Relaxed structures: In0.5Ga0.5As0.8125P0.1875/In0.75Al0.25As0.3125P0.6875 on InP(001)

Each layer is strained to the substrate's lattice, and an alloy is one quasirandom cell.

A superlattice of the two layers (Al6As28Ga12In30P20), relaxed in r2SCAN:
96
Lattice="8.3226 0 0 0 8.3226 0 0 0 34.654" pbc="T T T"
Ga 4.18 4.203 0.644
Ga 8.31 4.17 0.651
Ga 4.212 8.259 0.677
In 8.284 8.302 0.727
As 2.085 4.186 1.96
As 6.241 4.256 2.03
P 6.125 8.207 2.123
As 2.206 8.301 2.079
In 2.143 2.122 3.547
In 6.182 2.06 3.498
Ga 6.241 6.247 3.504
In 2.069 6.204 3.603
P 8.183 6.246 4.896
As 8.311 2.064 5.001
As 4.288 6.144 5.02
As 4.178 2.18 5.175
Ga 4.214 4.218 6.537
In 8.27 4.228 6.461
In 8.269 8.242 6.481
In 4.198 8.269 6.556
As 2.167 4.281 7.905
As 6.157 4.175 8.03
As 2.052 8.194 8.028
As 6.259 8.31 8.149
In 2.117 2.107 9.401
Ga 6.217 2.116 9.418
Ga 2.066 6.203 9.439
Ga 6.262 6.205 9.447
P 8.318 6.134 10.699
As 8.219 2.186 10.799
As 4.175 6.244 10.814
As 4.279 2.068 10.924
Ga 8.283 4.24 12.133
Ga 4.202 4.2 12.207
In 8.251 8.249 12.155
Ga 4.255 8.271 12.261
As 2.157 0.001 13.537
As 2.058 4.177 13.451
As 6.267 4.281 13.586
P 6.184 8.205 13.68
In 6.249 2.072 15.04
In 2.069 2.115 15.051
In 2.042 6.225 15.065
Ga 6.273 6.257 15.073
As 4.249 6.218 16.474
P 8.224 6.233 16.469
As 4.158 2.117 16.598
As 8.321 2.107 16.632
In 8.307 8.234 18.043
In 4.139 4.214 18.137
In 0.008 4.27 18.124
In 4.165 8.287 18.052
As 2.077 8.222 19.609
As 6.235 8.225 19.624
P 2.088 4.276 19.652
As 6.224 4.263 19.689
Al 2.144 6.223 21.024
In 2.091 2.106 21.065
In 6.227 2.057 21.098
Al 6.172 6.27 21.074
As 0.005 6.243 22.298
P 4.15 6.345 22.388
P 8.319 2.09 22.514
P 4.163 1.986 22.582
In 4.18 4.219 23.863
In 8.296 4.191 23.92
Al 4.17 8.276 23.857
In 8.307 8.303 23.908
P 2.197 8.305 25.2
P 2.095 4.174 25.302
P 6.121 8.208 25.291
P 6.22 4.276 25.394
In 2.144 2.05 26.689
In 6.182 2.062 26.704
In 2.1 6.269 26.717
Al 6.215 6.261 26.718
P 8.223 6.262 28.049
P 4.259 6.249 28.088
As 0.01 2.073 28.201
P 4.155 2.078 28.226
In 4.137 4.209 29.61
In 4.179 8.28 29.622
In 0.03 4.264 29.653
In 8.308 8.231 29.659
P 2.112 4.271 31.16
As 6.219 4.26 31.167
As 2.098 8.218 31.201
As 6.229 8.225 31.228
In 2.109 2.133 32.613
In 6.228 2.103 32.635
Al 2.159 6.185 32.571
Al 6.176 6.217 32.611
As 0.009 6.151 33.848
P 4.165 6.23 33.94
P 4.178 2.072 34.134
P 0 2.168 34.053
